Relaxed structures: P-3m1 Sb2Te(0001) on Cmcm NiB(111)

4 cells of Sb2Te(0001) on 4 of NiB(111), with [11-20] along [10-1]; the film is strained by +1.6% and −3.9% in the plane and +2.1% along its normal. The learned potential PET-MAD placed the film on the substrate, for up to three pairs of terminations. DFT then relaxed up to 6 Å on each side of the interface, with the rest of the substrate held and the rest of the film rigid, and the same atoms of each slab alone.

The interface (48 B, 48 Ni, 24 Sb and 12 Te atoms), relaxed in r2SCAN+rVV10:
132
Lattice="1.0756 4.0068 0 -14.6473 4.0068 0 0 0 43.2" pbc="T T F"
B -3.192 1.621 7.57
B -13.909 5.628 7.57
B -9.978 5.628 7.57
B -6.048 5.628 7.57
Ni -10.982 3.685 7.749
Ni -7.052 3.685 7.749
Ni -3.121 3.685 7.749
Ni 0.81 3.685 7.749
B -12.935 4.255 8.017
B -9.004 4.255 8.017
B -5.073 4.255 8.017
B -1.143 4.255 8.017
Ni -5.097 2.09 8.056
Ni -1.166 2.09 8.056
Ni -11.883 6.097 8.056
Ni -7.952 6.097 8.056
B -9.92 3.424 9.452
B -5.989 3.424 9.452
B -2.059 3.424 9.452
B -12.775 7.431 9.452
Ni -3.128 1.531 9.69
Ni -13.845 5.538 9.69
Ni -9.914 5.538 9.69
Ni -5.983 5.538 9.69
Ni -11.894 3.932 10.089
Ni -7.963 3.932 10.089
Ni -4.032 3.932 10.089
Ni -0.102 3.932 10.089
B -5.069 2.07 10.199
B -1.138 2.07 10.199
B -11.855 6.076 10.199
B -7.924 6.077 10.199
B -2.072 1.225 11.488
B -12.789 5.232 11.488
B -8.858 5.232 11.488
B -4.927 5.232 11.488
Ni -9.923 3.361 11.623
Ni -5.993 3.361 11.623
Ni -2.062 3.361 11.623
Ni -12.778 7.368 11.623
Ni -4.01 1.735 12.047
Ni -0.079 1.735 12.047
Ni -10.796 5.742 12.047
Ni -6.865 5.742 12.047
B -11.867 3.881 12.204
B -7.936 3.881 12.204
B -4.006 3.881 12.204
B -0.075 3.881 12.204
B -8.862 3.037 13.474
B -4.932 3.038 13.474
B -1.001 3.038 13.474
B -11.717 7.044 13.474
Ni -2.072 1.177 13.631
Ni -12.789 5.184 13.631
Ni -8.858 5.184 13.631
Ni -4.927 5.184 13.631
Ni -2.941 3.561 14.04
Ni -13.654 7.563 14.048
Ni -10.803 3.552 14.054
Ni -6.877 3.56 14.052
B -4.001 1.694 14.192
B -0.079 1.694 14.188
B -10.794 5.703 14.197
B -6.857 5.704 14.198
B -1.004 0.843 15.473
B -11.722 4.85 15.464
B -7.798 4.859 15.471
B -3.855 4.854 15.475
Ni -8.852 2.982 15.624
Ni -4.919 2.986 15.588
Ni -0.995 2.988 15.604
Ni -11.712 6.989 15.638
Ni -2.941 1.374 16.025
Ni -13.662 5.379 15.986
Ni -9.733 5.37 16.022
Ni -5.795 5.376 16.024
B -10.824 3.505 16.236
B -6.889 3.512 16.23
B -2.957 3.505 16.229
B -13.677 7.51 16.24
Ni -0.984 0.838 17.619
B -7.79 2.697 17.607
B -3.872 2.68 17.56
B 0.064 2.69 17.595
Ni -3.84 4.85 17.635
Ni -11.717 4.867 17.578
Ni -7.777 4.875 17.601
B -10.647 6.706 17.64
Ni -5.804 3.266 17.917
Ni -9.727 3.255 17.977
Ni -1.869 3.263 17.959
Ni -12.586 7.257 18.019
B -13.631 5.322 18.078
B -2.943 1.305 18.175
B -9.685 5.371 18.154
B -5.772 5.357 18.176
Sb -2.062 2.195 20.294
Sb -9.44 4.184 20.333
Sb -5.258 5.101 20.399
Sb -12.509 7.247 20.488
Sb -4.453 2.756 21.884
Sb -0.247 3.893 21.947
Sb -7.633 5.805 21.94
Sb -11.766 4.877 21.961
Sb -6.808 3.495 24.263
Sb -2.618 4.485 24.29
Sb -14.137 5.482 24.264
Sb -9.924 6.495 24.299
Sb -1.879 2.142 25.836
Sb -9.203 4.146 25.836
Sb -5.003 5.147 25.836
Sb -12.327 7.151 25.836
Te -4.385 2.821 28.476
Te -0.185 3.823 28.476
Te -11.709 4.824 28.476
Te -7.509 5.826 28.476
Sb -6.809 3.486 30.192
Sb -2.61 4.487 30.192
Sb -14.133 5.489 30.192
Sb -9.933 6.491 30.192
Te -1.849 2.137 32.134
Te -9.173 4.141 32.134
Te -4.973 5.143 32.134
Te -12.297 7.146 32.134
Sb -4.223 2.796 34.12
Sb -0.023 3.798 34.12
Sb -11.547 4.799 34.12
Sb -7.347 5.801 34.12
Te -6.634 3.456 35.818
Te -2.434 4.458 35.818
Te -13.957 5.46 35.818
Te -9.758 6.461 35.818

The strained slab of P-3m1 Sb2Te(0001) alone (24 Sb and 12 Te atoms), relaxed in r2SCAN+rVV10:
36
Lattice="1.0756 4.0068 0 -14.6473 4.0068 0 0 0 28.8" pbc="T T F"
Sb -2.053 2.19 6.639
Sb -9.377 4.193 6.638
Sb -5.177 5.195 6.639
Sb -12.5 7.199 6.639
Sb -4.469 2.854 8.176
Sb -0.269 3.856 8.175
Sb -11.792 4.858 8.176
Sb -7.593 5.859 8.175
Sb -6.783 3.491 10.586
Sb -2.583 4.493 10.587
Sb -14.106 5.495 10.587
Sb -9.907 6.497 10.587
Sb -1.868 2.151 12.119
Sb -9.191 4.155 12.119
Sb -4.992 5.157 12.119
Sb -12.315 7.16 12.119
Te -4.373 2.83 14.759
Te -0.174 3.832 14.759
Te -11.697 4.834 14.759
Te -7.498 5.836 14.759
Sb -6.798 3.495 16.474
Sb -2.598 4.497 16.474
Sb -14.121 5.499 16.474
Sb -9.922 6.5 16.474
Te -1.838 2.147 18.417
Te -9.161 4.15 18.417
Te -4.962 5.152 18.417
Te -12.285 7.155 18.417
Sb -4.212 2.805 20.403
Sb -0.012 3.807 20.403
Sb -11.535 4.809 20.403
Sb -7.336 5.81 20.403
Te -6.622 3.466 22.101
Te -2.423 4.467 22.101
Te -13.946 5.469 22.101
Te -9.746 6.471 22.101

The interface (48 B, 48 Ni, 24 Sb and 12 Te atoms), relaxed in r2SCAN+rVV10:
132
Lattice="1.0756 4.0068 0 -14.6473 4.0068 0 0 0 43.2" pbc="T T F"
B -3.192 1.621 7.436
B -13.909 5.628 7.436
B -9.978 5.628 7.436
B -6.048 5.628 7.436
Ni -10.982 3.685 7.615
Ni -7.052 3.685 7.615
Ni -3.121 3.685 7.615
Ni 0.81 3.685 7.615
Ni -5.097 2.09 7.921
Ni -1.166 2.09 7.921
B -12.935 4.255 7.883
B -9.004 4.255 7.883
B -5.073 4.255 7.883
B -1.143 4.255 7.883
Ni -11.883 6.097 7.921
Ni -7.952 6.097 7.921
B -9.92 3.424 9.318
B -5.989 3.424 9.318
B -2.059 3.424 9.318
B -12.775 7.431 9.318
Ni -3.128 1.531 9.555
Ni -13.845 5.538 9.555
Ni -9.914 5.538 9.555
Ni -5.983 5.538 9.555
Ni -11.894 3.932 9.954
Ni -7.963 3.932 9.954
Ni -4.032 3.932 9.954
Ni -0.102 3.932 9.954
B -5.069 2.07 10.065
B -1.138 2.07 10.065
B -11.855 6.076 10.065
B -7.924 6.077 10.065
B -2.072 1.225 11.354
B -12.789 5.232 11.354
B -8.858 5.232 11.354
B -4.927 5.232 11.354
Ni -9.923 3.361 11.489
Ni -5.993 3.361 11.489
Ni -2.062 3.361 11.489
Ni -12.778 7.368 11.489
Ni -4.01 1.735 11.913
Ni -0.079 1.735 11.913
Ni -10.796 5.742 11.913
Ni -6.865 5.742 11.913
B -11.867 3.881 12.07
B -7.936 3.881 12.07
B -4.006 3.881 12.07
B -0.075 3.881 12.07
B -8.862 3.037 13.34
B -4.932 3.038 13.34
B -1.001 3.038 13.34
B -11.717 7.044 13.34
Ni -2.072 1.177 13.497
Ni -12.789 5.184 13.497
Ni -8.858 5.184 13.497
Ni -4.927 5.184 13.497
Ni -10.802 3.561 13.907
Ni -6.867 3.557 13.915
Ni -2.941 3.553 13.921
Ni -13.662 7.567 13.918
B -4.008 1.696 14.065
B -0.072 1.697 14.065
B -10.786 5.701 14.059
B -6.866 5.701 14.053
B -1.012 0.849 15.336
B -7.79 4.849 15.336
B -3.861 4.848 15.329
B -11.715 4.853 15.338
Ni -8.857 2.989 15.475
Ni -4.925 2.979 15.509
Ni -0.992 2.977 15.493
Ni -11.704 6.992 15.455
Ni -5.804 5.378 15.848
Ni -2.952 1.357 15.891
Ni -13.659 5.374 15.887
Ni -9.727 5.384 15.887
B -10.815 3.509 16.104
B -6.885 3.502 16.113
B -2.961 3.5 16.108
B -13.675 7.517 16.099
Ni -3.868 4.867 17.439
B -10.662 6.692 17.435
Ni -0.996 0.871 17.463
B -7.804 2.691 17.461
B -3.868 2.692 17.502
B 0.066 2.695 17.473
Ni -7.78 4.846 17.472
Ni -11.707 4.861 17.485
Ni -9.743 3.258 17.841
Ni -1.874 3.26 17.846
Ni -12.596 7.277 17.782
Ni -5.811 3.252 17.904
B -5.779 5.32 17.934
B -2.912 1.359 18.044
B -9.731 5.32 18.05
B -13.642 5.359 18.059
Te -1.562 4.215 20.24
Te -8.851 6.168 20.244
Te -13.102 5.098 20.33
Te -5.71 3.19 20.445
Sb -0.763 1.783 22.112
Sb -8.072 3.849 22.11
Sb -3.86 4.812 22.107
Sb -11.16 6.759 22.079
Te -3.195 2.492 24.135
Te -10.538 4.46 24.066
Te -6.322 5.489 24.099
Te -13.661 7.493 24.074
Sb -5.54 3.124 26.093
Sb -1.341 4.126 26.093
Sb -12.864 5.127 26.093
Sb -8.664 6.129 26.093
Te -0.643 1.788 27.809
Te -7.967 3.792 27.809
Te -3.767 4.794 27.809
Te -11.091 6.797 27.809
Sb -3.149 2.47 30.445
Sb -10.473 4.474 30.445
Sb -6.273 5.476 30.445
Sb -13.597 7.479 30.445
Sb -5.551 3.131 31.98
Sb -1.351 4.133 31.98
Sb -12.874 5.135 31.98
Sb -8.675 6.136 31.98
Sb -0.594 1.778 34.324
Sb -7.918 3.782 34.324
Sb -3.718 4.784 34.324
Sb -11.042 6.787 34.324
Sb -2.997 2.439 35.861
Sb -10.32 4.442 35.861
Sb -6.121 5.444 35.861
Sb -13.445 7.448 35.861

The strained slab of P-3m1 Sb2Te(0001) alone (24 Sb and 12 Te atoms), relaxed in r2SCAN+rVV10:
36
Lattice="1.0756 4.0068 0 -14.6473 4.0068 0 0 0 28.8" pbc="T T F"
Te -5.656 3.147 6.677
Te -1.456 4.149 6.677
Te -12.979 5.15 6.677
Te -8.779 6.153 6.676
Sb -0.725 1.802 8.369
Sb -8.048 3.806 8.369
Sb -3.849 4.807 8.368
Sb -11.172 6.81 8.369
Te -3.116 2.462 10.357
Te -10.439 4.465 10.357
Te -6.24 5.467 10.357
Te -13.564 7.47 10.357
Sb -5.466 3.11 12.333
Sb -1.266 4.111 12.333
Sb -12.79 5.113 12.333
Sb -8.59 6.115 12.333
Te -0.569 1.774 14.049
Te -7.892 3.778 14.049
Te -3.693 4.779 14.049
Te -11.016 6.783 14.049
Sb -3.075 2.456 16.685
Sb -10.398 4.46 16.685
Sb -6.199 5.461 16.685
Sb -13.522 7.465 16.685
Sb -5.476 3.117 18.22
Sb -1.276 4.119 18.22
Sb -12.8 5.121 18.22
Sb -8.6 6.122 18.22
Sb -0.52 1.764 20.564
Sb -7.843 3.768 20.564
Sb -3.644 4.769 20.564
Sb -10.967 6.773 20.564
Sb -2.922 2.425 22.102
Sb -10.246 4.428 22.102
Sb -6.046 5.43 22.102
Sb -13.37 7.433 22.102
